Relaxed structures: P6222 NbSi2(0001) on P212121 BaSiO3(001)

4 cells of NbSi2(0001) on 3 of BaSiO3(001), with [11-20] along [100]; the film is strained by +0.9% and −4.5% in the plane and +0.9% along its normal. The learned potential PET-MAD placed the film on the substrate, for up to three pairs of terminations. DFT then relaxed up to 6 Å on each side of the interface, with the rest of the substrate held and the rest of the film rigid, and the same atoms of each slab alone.

The interface (18 Ba, 24 Nb, 54 O and 66 Si atoms), relaxed in r2SCAN+rVV10:
162
Lattice="4.5694 0 0 0 16.7295 0 0 0 43.2" pbc="T T F"
O 3.473 2.272 6.669
O 3.473 7.848 6.669
O 3.473 13.425 6.669
Ba 1.258 3.793 6.96
Ba 1.258 9.37 6.96
Ba 1.258 14.946 6.96
O 3.467 5.154 7.457
O 3.467 10.731 7.457
O 3.467 16.308 7.457
Si 3.771 1.128 7.726
Si 3.771 6.704 7.726
Si 3.771 12.281 7.726
O 0.84 1.173 8.107
O 0.84 6.749 8.107
O 0.84 12.326 8.107
O 3.126 1.515 9.236
O 3.126 7.092 9.236
O 3.126 12.668 9.236
Si 1.502 1.656 9.554
Si 1.502 7.233 9.554
Si 1.502 12.809 9.554
O 1.205 3.227 9.744
O 1.205 8.803 9.744
O 1.205 14.38 9.744
Ba 3.545 4.535 10.41
Ba 3.545 10.111 10.41
Ba 3.545 15.688 10.41
O 1.159 0.664 10.759
O 1.159 6.241 10.759
O 1.159 11.817 10.759
O 3.412 3.43 12.793
O 3.412 9.006 12.793
O 3.412 14.583 12.793
Ba 1.054 1.756 13.116
Ba 1.054 7.333 13.116
Ba 1.054 12.909 13.116
O 3.398 0.447 13.704
O 3.398 6.024 13.704
O 3.398 11.601 13.704
Si 3.098 4.471 13.967
Si 3.098 10.048 13.967
Si 3.098 15.624 13.967
O 1.476 4.358 14.336
O 1.476 9.934 14.336
O 1.476 15.511 14.336
O 3.761 4.007 15.425
O 3.761 9.584 15.425
O 3.761 15.16 15.425
Si 0.814 3.893 15.794
Si 0.814 9.47 15.794
Si 0.814 15.046 15.794
O 1.114 2.341 16.057
O 1.114 7.917 16.057
O 1.114 13.494 16.057
Ba 3.339 1.032 16.645
Ba 3.339 6.609 16.645
Ba 3.339 12.185 16.645
O 1.127 4.935 16.968
O 1.127 10.512 16.968
O 1.127 16.088 16.968
O 3.549 2.062 19.027
O 3.572 7.786 19.062
O 3.423 13.157 19.115
Ba 1.236 3.735 19.241
Ba 1.222 14.87 19.233
Ba 1.291 9.342 19.367
O 3.437 5.113 19.496
O 3.422 16.153 19.695
Si 3.794 0.923 20.116
Si 3.799 6.555 20.07
O 3.54 10.684 20.228
Si 3.743 12.262 20.408
O 0.832 6.451 20.514
O 0.83 0.821 20.554
O 0.745 12.595 20.855
O 3.12 1.316 21.59
O 3.118 6.836 21.565
O 3.03 12.803 21.816
Si 1.501 1.505 21.924
O 1.195 3.065 21.895
Si 1.504 7.021 21.931
O 1.213 8.591 21.995
Si 1.464 12.779 22.349
Ba 3.562 4.271 22.7
Ba 3.532 15.515 22.685
Ba 3.548 9.736 22.836
O 1.191 14.209 23.026
O 1.176 0.513 23.161
O 1.173 6.046 23.164
O 1.171 11.507 23.286
Si 1.195 0.517 25.06
Si 1.213 11.642 25.191
Nb 1.196 6.103 25.331
Si 1.223 3.223 25.371
Si 1.187 8.873 25.491
Nb 1.215 14.406 25.475
Si 3.48 7.458 25.601
Si 3.461 12.862 25.553
Nb 3.5 1.915 25.709
Si 3.467 4.705 25.707
Si 3.562 16.001 25.668
Nb 3.478 10.221 25.794
Nb 1.209 1.912 27.712
Si 1.176 4.684 27.664
Si 1.228 7.469 27.692
Si 1.152 13.017 27.686
Nb 3.483 14.43 27.732
Si 1.246 15.862 27.668
Si 3.431 0.473 27.774
Si 3.558 3.351 27.78
Nb 3.485 6.084 27.821
Si 3.405 8.767 27.799
Nb 1.191 10.242 27.751
Si 3.544 11.71 27.783
Si 0.065 13.701 29.949
Si 2.334 15.183 29.945
Si 2.336 1.157 29.963
Si 0.067 2.631 29.957
Nb 2.342 3.985 29.958
Si 0.069 5.321 29.984
Si 2.337 6.826 29.991
Nb 0.063 8.164 29.972
Si 2.341 9.519 29.971
Si 0.059 10.999 29.973
Nb 2.34 12.356 29.962
Nb 0.059 16.528 29.952
Si 1.241 0.445 32.176
Nb 3.486 1.892 32.198
Si 1.161 3.341 32.175
Si 3.525 4.628 32.176
Nb 1.201 6.075 32.198
Si 3.446 7.524 32.175
Si 1.241 8.81 32.176
Nb 3.486 10.257 32.198
Si 1.161 11.706 32.175
Si 3.525 12.992 32.176
Nb 1.201 14.439 32.198
Si 3.446 15.888 32.175
Nb 1.203 1.893 34.325
Nb 3.487 6.076 34.325
Nb 1.203 10.258 34.325
Nb 3.487 14.441 34.325
Si 3.445 0.448 34.388
Si 3.53 3.339 34.39
Si 1.16 4.63 34.388
Si 1.246 7.521 34.39
Si 3.445 8.812 34.388
Si 3.53 11.704 34.39
Si 1.16 12.995 34.388
Si 1.246 15.886 34.39
Si 2.366 1.253 36.584
Si 0.042 2.539 36.592
Nb 2.348 3.986 36.552
Si 0.082 5.435 36.584
Si 2.327 6.722 36.592
Nb 0.063 8.168 36.552
Si 2.366 9.617 36.584
Si 0.042 10.904 36.592
Nb 2.348 12.351 36.552
Si 0.082 13.8 36.584
Si 2.327 15.086 36.592
Nb 0.063 16.533 36.552

The strained slab of P6222 NbSi2(0001) alone (24 Nb and 48 Si atoms), relaxed in r2SCAN+rVV10:
72
Lattice="4.5694 0 0 0 16.7295 0 0 0 25.6" pbc="T T F"
Si 1.181 0.399 7.231
Si 1.215 3.36 7.231
Si 3.466 4.581 7.231
Si 3.5 7.542 7.231
Si 1.181 8.764 7.231
Si 1.215 11.725 7.231
Si 3.466 12.946 7.231
Si 3.5 15.907 7.231
Nb 3.483 1.879 7.376
Nb 1.199 6.062 7.376
Nb 3.483 10.244 7.376
Nb 1.199 14.427 7.376
Si 3.429 0.439 9.46
Nb 1.197 1.879 9.464
Si 3.535 3.32 9.46
Si 1.145 4.622 9.46
Nb 3.482 6.062 9.464
Si 1.25 7.502 9.46
Si 3.429 8.804 9.46
Nb 1.197 10.244 9.464
Si 3.535 11.684 9.46
Si 1.145 12.986 9.46
Nb 3.482 14.427 9.464
Si 1.25 15.867 9.46
Si 2.344 1.139 11.684
Si 0.051 2.62 11.684
Nb 2.34 3.971 11.679
Si 0.059 5.322 11.684
Si 2.336 6.803 11.684
Nb 0.055 8.154 11.679
Si 2.344 9.504 11.684
Si 0.051 10.985 11.684
Nb 2.34 12.336 11.679
Si 0.059 13.687 11.684
Si 2.336 15.168 11.684
Nb 0.055 16.518 11.679
Si 1.237 0.432 13.895
Nb 3.482 1.88 13.917
Si 1.158 3.328 13.894
Si 3.522 4.615 13.895
Nb 1.197 6.062 13.917
Si 3.442 7.511 13.894
Si 1.237 8.797 13.895
Nb 3.482 10.244 13.917
Si 1.158 11.693 13.894
Si 3.522 12.979 13.895
Nb 1.197 14.427 13.917
Si 3.442 15.876 13.894
Nb 1.199 1.881 16.044
Nb 3.484 6.063 16.044
Nb 1.199 10.245 16.044
Nb 3.484 14.428 16.044
Si 3.442 0.435 16.108
Si 3.527 3.326 16.109
Si 1.157 4.617 16.108
Si 1.242 7.508 16.109
Si 3.442 8.8 16.108
Si 3.527 11.691 16.109
Si 1.157 12.982 16.108
Si 1.242 15.873 16.109
Si 2.363 1.24 18.303
Si 0.039 2.526 18.311
Nb 2.344 3.973 18.271
Si 0.078 5.422 18.303
Si 2.324 6.709 18.311
Nb 0.06 8.155 18.271
Si 2.363 9.605 18.303
Si 0.039 10.891 18.311
Nb 2.344 12.338 18.271
Si 0.078 13.787 18.303
Si 2.324 15.074 18.311
Nb 0.06 16.52 18.271
